Relaxed structures: Fm-3m NbN(100) on P-43m Cu3VSe4(110)

9 cells of NbN(100) on 2 of Cu3VSe4(110), with [02-1] along [1-11]; the film is strained by +2.8% and −3.1% in the plane and +0.3% along its normal. The learned potential PET-MAD placed the film on the substrate, for up to three pairs of terminations. DFT then relaxed up to 6 Å on each side of the interface, with the rest of the substrate held and the rest of the film rigid, and the same atoms of each slab alone.

The interface (36 Cu, 54 N, 54 Nb, 48 Se and 12 V atoms), relaxed in r2SCAN+rVV10:
204
Lattice="5.5464 7.8438 0 -5.5464 7.8438 0 0 0 50.4" pbc="T T F"
Se -1.436 7.862 6.734
Se 4.11 7.862 6.734
Cu -2.455 9.85 7.195
Cu 3.091 9.85 7.195
Se -4.083 5.954 8.592
Se 1.463 5.954 8.592
Cu -0.004 7.845 8.642
Cu 5.542 7.845 8.642
Se 1.378 1.976 8.718
V -2.786 7.822 8.669
V 2.76 7.822 8.669
Se 1.378 9.82 8.718
Cu -2.814 5.874 10.606
Cu 2.732 5.874 10.606
Se -1.419 7.818 10.578
Se 4.127 7.818 10.578
Cu -2.753 9.796 10.638
Cu 2.793 9.796 10.638
Se -1.419 3.928 10.672
Se -1.419 11.772 10.672
Se 1.415 2.002 12.588
V -2.773 3.922 12.588
Cu 0 3.922 12.588
V 2.773 3.922 12.588
Se -4.131 5.842 12.588
Se 1.415 5.842 12.588
Se 1.415 9.845 12.588
Cu 0 11.766 12.588
Se -1.415 3.922 14.509
Cu -2.773 5.883 14.549
Cu 2.773 5.883 14.549
Cu -2.773 9.805 14.549
Cu 2.773 9.805 14.549
Se -1.415 11.766 14.509
Se -1.415 7.844 14.59
Se 4.131 7.844 14.59
Cu 0 0 16.51
Se -4.131 5.923 16.51
Se 1.415 5.923 16.51
V -2.773 7.844 16.51
Cu 0 7.844 16.51
V 2.773 7.844 16.51
Se -4.131 9.764 16.51
Se 1.415 9.764 16.51
Se -1.415 7.844 18.431
Se 4.131 7.844 18.431
Se -1.415 3.922 18.512
Cu -2.773 5.883 18.471
Cu 2.773 5.883 18.471
Cu -2.773 9.805 18.471
Cu 2.773 9.805 18.471
Se -1.415 11.766 18.512
Se 1.415 2.002 20.432
V -2.773 3.922 20.432
Cu 0 3.922 20.432
V 2.773 3.922 20.432
Se -4.131 5.842 20.432
Se 1.415 5.842 20.432
Se 1.415 9.845 20.432
Cu 0 11.766 20.432
Se -1.415 3.922 22.353
Cu -2.773 5.883 22.393
Cu 2.773 5.883 22.393
Se -1.415 7.844 22.434
Se 4.131 7.844 22.434
Cu -2.773 9.805 22.393
Cu 2.773 9.805 22.393
Se -1.415 11.766 22.353
Cu 0 0 24.354
Se -4.131 5.923 24.354
Se 1.415 5.923 24.354
V -2.773 7.844 24.354
Cu 0 7.844 24.354
V 2.773 7.844 24.354
Se -4.131 9.764 24.354
Se 1.415 9.764 24.354
Cu 2.808 9.805 26.244
Se -1.446 11.847 26.228
Se -1.386 3.938 26.251
Cu -2.748 5.913 26.34
Se 4.135 7.845 26.276
Se -1.399 7.862 26.264
Cu -2.741 9.832 26.276
Cu 2.715 5.936 26.376
Cu 0.086 11.904 28.034
Cu 0.079 3.847 28.145
Se 1.349 9.879 28.109
V 2.771 11.666 28.139
V -2.723 11.732 28.211
Se -4.003 9.819 28.28
Se 1.447 5.807 28.487
Se -3.929 5.88 28.479
Se -1.437 3.296 29.913
Se -1.234 11.595 29.96
Cu -2.595 5.364 30.343
Cu 2.333 5.131 30.556
N -2.071 5.747 32.178
N 0.376 7.559 32.197
N 4.68 6.7 32.327
N -3.844 8.289 32.305
N 2.93 9.224 32.347
N 1.106 11.769 32.355
N -0.096 3.133 32.478
N 2.257 4.843 32.454
N -1.406 10.102 32.526
Nb -0.409 0.921 32.624
Nb -2.245 3.479 32.584
Nb 0.08 5.435 32.595
Nb -4.293 6.123 32.578
Nb 2.47 7.187 32.584
Nb -1.695 7.865 32.603
Nb 0.716 9.666 32.627
Nb -1.022 12.39 32.563
Nb -3.566 10.411 32.671
Nb -2.02 5.797 34.519
Nb 0.442 7.49 34.539
Nb -0.347 3.182 34.641
Nb 2.404 5.013 34.608
Nb -3.855 8.472 34.604
Nb 2.909 9.384 34.615
Nb 1.003 11.917 34.557
Nb -0.897 14.408 34.598
N -0.5 0.935 34.707
N 0.178 5.31 34.715
N -4.199 6.239 34.684
N 2.583 7.195 34.705
N -1.707 7.9 34.738
N 0.683 9.703 34.715
Nb -1.577 10.033 34.674
N 1.862 2.848 34.756
N -2.446 3.7 34.775
N -1.094 12.193 34.751
N 2.331 4.831 36.816
N -1.992 5.711 36.782
N 0.463 7.457 36.775
N -3.837 8.3 36.821
N 2.926 9.206 36.83
N 1.073 11.798 36.817
N -0.767 14.449 36.817
N -0.195 3.135 36.861
N -1.417 10.088 36.883
Nb -0.423 0.92 37.003
Nb -2.341 3.527 37.003
Nb 0.205 5.289 37.006
Nb -4.145 6.114 37.014
Nb 2.62 7.006 37.01
Nb -1.676 7.851 37.028
Nb 0.765 9.597 37.007
Nb -3.591 10.486 36.98
Nb -1.028 12.243 37.022
N -0.673 1.232 39.083
N 1.792 2.975 39.083
Nb -0.365 3.411 39.083
N -2.522 3.847 39.083
Nb 2.1 5.154 39.083
N -0.057 5.59 39.083
Nb -2.213 6.026 39.083
N -4.37 6.461 39.083
Nb 4.566 6.897 39.083
N 2.409 7.333 39.083
Nb 0.252 7.769 39.083
N -1.905 8.205 39.083
Nb -4.062 8.64 39.083
Nb 2.717 9.512 39.083
N 0.56 9.948 39.083
Nb -1.597 10.383 39.083
Nb 0.868 12.127 39.083
N -1.289 12.562 39.083
N -0.365 3.412 41.248
N 2.1 5.155 41.248
N -2.214 6.026 41.248
N 4.565 6.898 41.248
N 0.251 7.77 41.248
N -4.063 8.641 41.248
N 2.716 9.513 41.248
N -1.598 10.384 41.248
N 0.867 12.127 41.248
Nb -0.672 1.234 41.437
Nb 1.793 2.977 41.437
Nb -2.521 3.848 41.437
Nb -0.056 5.591 41.437
Nb -4.37 6.463 41.437
Nb 2.409 7.334 41.437
Nb -1.905 8.206 41.437
Nb 0.56 9.949 41.437
Nb -1.289 12.564 41.437
Nb -0.354 3.413 43.362
Nb 2.111 5.156 43.362
Nb -2.203 6.028 43.362
Nb 4.576 6.899 43.362
Nb 0.262 7.771 43.362
Nb -4.052 8.642 43.362
Nb 2.727 9.514 43.362
Nb -1.587 10.385 43.362
Nb 0.878 12.129 43.362
N -0.661 1.234 43.632
N 1.804 2.977 43.632
N -2.51 3.849 43.632
N -0.045 5.592 43.632
N -4.359 6.463 43.632
N 2.42 7.335 43.632
N -1.894 8.206 43.632
N 0.571 9.949 43.632
N -1.278 12.564 43.632

The strained slab of Fm-3m NbN(100) alone (54 N and 54 Nb atoms), relaxed in r2SCAN+rVV10:
108
Lattice="5.5464 7.8438 0 -5.5464 7.8438 0 0 0 25.6" pbc="T T F"
N 0.404 7.398 7.026
N -0.203 3.069 7.139
N -2.07 5.635 7.096
N 1.051 11.687 7.086
N 2.265 4.752 7.225
N -3.887 8.216 7.172
N 2.887 9.124 7.151
N -1.443 10.011 7.178
N -0.848 14.409 7.198
Nb 0.09 5.259 7.447
Nb -1.688 7.766 7.446
Nb 0.715 9.534 7.444
Nb -0.486 0.89 7.47
Nb -2.363 3.471 7.452
Nb -4.228 6.008 7.459
Nb 2.496 6.953 7.461
Nb -3.609 10.392 7.486
Nb -1.047 12.203 7.466
Nb -0.336 3.027 9.428
Nb -2.101 5.721 9.402
Nb 0.358 7.435 9.374
Nb -3.892 8.386 9.439
Nb 2.909 9.268 9.433
Nb -1.583 9.989 9.431
Nb 0.981 11.829 9.391
Nb 2.324 4.922 9.467
N 0.096 5.218 9.528
N 0.671 9.627 9.521
Nb -0.965 14.308 9.454
N -0.522 0.797 9.561
N 1.848 2.753 9.572
N -2.443 3.592 9.57
N -4.278 6.179 9.55
N 2.499 7.119 9.557
N -1.776 7.843 9.576
N -1.152 12.113 9.588
N -0.217 3.028 11.649
N -2.048 5.62 11.646
N 0.414 7.361 11.604
N 1.05 11.695 11.62
N 2.292 4.726 11.672
N -3.863 8.201 11.653
N 2.897 9.1 11.653
N -1.444 9.987 11.666
N -0.83 14.364 11.671
Nb -0.438 0.826 11.832
Nb -2.362 3.414 11.834
Nb 0.148 5.173 11.832
Nb -4.209 6.016 11.832
Nb 2.551 6.91 11.816
Nb 0.738 9.509 11.831
Nb -3.614 10.385 11.817
Nb -1.057 12.139 11.849
Nb -1.699 7.764 11.853
N -0.706 1.139 13.906
N 1.759 2.882 13.906
Nb -0.397 3.318 13.906
N -2.554 3.754 13.906
Nb 2.068 5.061 13.906
N -0.089 5.497 13.906
Nb -2.246 5.933 13.906
N -4.403 6.368 13.906
Nb 4.533 6.804 13.906
N 2.376 7.24 13.906
Nb 0.219 7.676 13.906
N -1.938 8.111 13.906
Nb -4.095 8.547 13.906
Nb 2.684 9.419 13.906
N 0.527 9.855 13.906
Nb -1.63 10.29 13.906
Nb 0.835 12.033 13.906
N -1.322 12.469 13.906
N -0.398 3.319 16.071
N 2.067 5.062 16.071
N -2.247 5.933 16.071
N 4.532 6.805 16.071
N 0.218 7.676 16.071
N -4.096 8.548 16.071
N 2.683 9.42 16.071
N -1.631 10.291 16.071
N 0.834 12.034 16.071
Nb -0.705 1.14 16.26
Nb 1.76 2.884 16.26
Nb -2.554 3.755 16.26
Nb -0.089 5.498 16.26
Nb -4.403 6.37 16.26
Nb 2.376 7.241 16.26
Nb -1.938 8.113 16.26
Nb 0.527 9.856 16.26
Nb -1.321 12.47 16.26
Nb -0.387 3.32 18.185
Nb 2.078 5.063 18.185
Nb -2.236 5.935 18.185
Nb 4.543 6.806 18.185
Nb 0.229 7.678 18.185
Nb -4.084 8.549 18.185
Nb 2.694 9.421 18.185
Nb -1.619 10.292 18.185
Nb 0.846 12.035 18.185
N -0.694 1.141 18.456
N 1.771 2.884 18.456
N -2.543 3.755 18.456
N -0.078 5.499 18.456
N -4.392 6.37 18.456
N 2.387 7.242 18.456
N -1.927 8.113 18.456
N 0.538 9.856 18.456
N -1.311 12.471 18.456
